Relaxed structures: Fm-3m CaO(100) on P2/c MgWO4(010)

2 cells of CaO(100) on 1 of MgWO4(010), with [010] along [100]; the film is strained by +2.4% and −2.9% in the plane and +0.4% along its normal. The learned potential PET-MAD placed the film on the substrate, for up to three pairs of terminations. DFT then relaxed up to 6 Å on each side of the interface, with the rest of the substrate held and the rest of the film rigid, and the same atoms of each slab alone.

The interface (16 Ca, 8 Mg, 48 O and 8 W atoms), relaxed in r2SCAN+rVV10:
80
Lattice="4.658 0 0 0.0375 4.9075 0 0 0 53.76" pbc="T T F"
O 3.467 2.796 6.771
O 1.235 4.578 6.767
Mg 4.661 1.234 7.316
W 2.349 3.686 7.829
O 3.353 0.274 8.349
O 1.312 2.193 8.351
O 3.372 2.739 9.533
O 1.337 4.63 9.529
W 2.339 1.23 10
Mg 0.028 3.682 10.792
O 3.526 0.475 11.102
O 1.146 1.978 11.101
O 3.554 2.936 12.461
O 1.161 4.426 12.461
Mg 0.009 1.227 12.739
W 2.357 3.681 13.571
O 3.345 0.318 13.998
O 1.331 2.136 13.998
O 3.364 2.771 15.209
O 1.35 4.59 15.209
W 2.338 1.227 15.636
Mg 0.028 3.681 16.468
O 3.535 0.482 16.745
O 1.142 1.972 16.745
O 3.554 2.936 18.113
O 1.161 4.426 18.113
Mg 0.009 1.227 18.39
W 2.357 3.681 19.222
O 3.345 0.318 19.649
O 1.331 2.136 19.649
O 3.364 2.771 20.86
O 1.35 4.59 20.86
W 2.338 1.227 21.287
Mg 0.028 3.681 22.119
O 3.535 0.482 22.396
O 1.142 1.972 22.396
O 3.572 2.943 23.807
O 1.187 4.424 23.761
Mg 0.016 1.226 24.051
W 2.345 3.678 24.891
O 3.363 0.309 25.317
O 1.368 2.127 25.294
O 1.359 4.561 26.512
O 3.417 2.736 26.604
W 2.396 1.203 26.952
Mg 0.135 3.699 27.835
O 1.164 1.949 28.008
O 3.431 0.309 28.089
O 0.34 3.871 29.948
Ca 0.306 1.431 30.181
Ca 2.655 3.926 30.246
O 2.652 1.532 30.464
O 0.319 1.447 32.646
Ca 0.336 3.903 32.642
O 2.665 3.93 32.62
Ca 2.646 1.464 32.659
Ca 0.318 1.459 35.035
O 2.647 1.459 35.035
O 0.337 3.913 35.035
Ca 2.666 3.913 35.035
O 0.318 1.459 37.442
Ca 2.647 1.459 37.442
Ca 0.337 3.913 37.442
O 2.666 3.913 37.442
Ca 0.318 1.459 39.848
O 2.647 1.459 39.848
O 0.337 3.913 39.848
Ca 2.666 3.913 39.848
O 0.318 1.459 42.255
Ca 2.647 1.459 42.255
Ca 0.337 3.913 42.255
O 2.666 3.913 42.255
Ca 0.318 1.46 44.65
O 2.647 1.458 44.639
O 0.337 3.912 44.639
Ca 2.666 3.914 44.65
O 0.318 1.455 46.988
Ca 2.648 1.458 47.021
Ca 0.338 3.911 47.021
O 2.666 3.909 46.988

The strained slab of Fm-3m CaO(100) alone (16 Ca and 16 O atoms), relaxed in r2SCAN+rVV10:
32
Lattice="4.658 0 0 0.0375 4.9075 0 0 0 30.24" pbc="T T F"
Ca 0.363 1.441 6.754
O 2.692 1.441 6.776
O 0.382 3.894 6.776
Ca 2.711 3.895 6.754
O 0.363 1.441 9.109
Ca 2.692 1.441 9.119
Ca 0.382 3.895 9.119
O 2.711 3.895 9.109
Ca 0.363 1.442 11.51
O 2.692 1.442 11.51
O 0.382 3.896 11.51
Ca 2.711 3.896 11.51
O 0.363 1.442 13.917
Ca 2.692 1.442 13.917
Ca 0.382 3.896 13.917
O 2.711 3.896 13.917
Ca 0.363 1.442 16.324
O 2.692 1.442 16.324
O 0.382 3.896 16.324
Ca 2.711 3.896 16.324
O 0.363 1.442 18.73
Ca 2.692 1.442 18.73
Ca 0.382 3.896 18.73
O 2.711 3.896 18.73
Ca 0.363 1.443 21.125
O 2.692 1.44 21.115
O 0.382 3.894 21.115
Ca 2.711 3.897 21.125
O 0.363 1.438 23.464
Ca 2.693 1.44 23.497
Ca 0.383 3.894 23.497
O 2.711 3.892 23.464
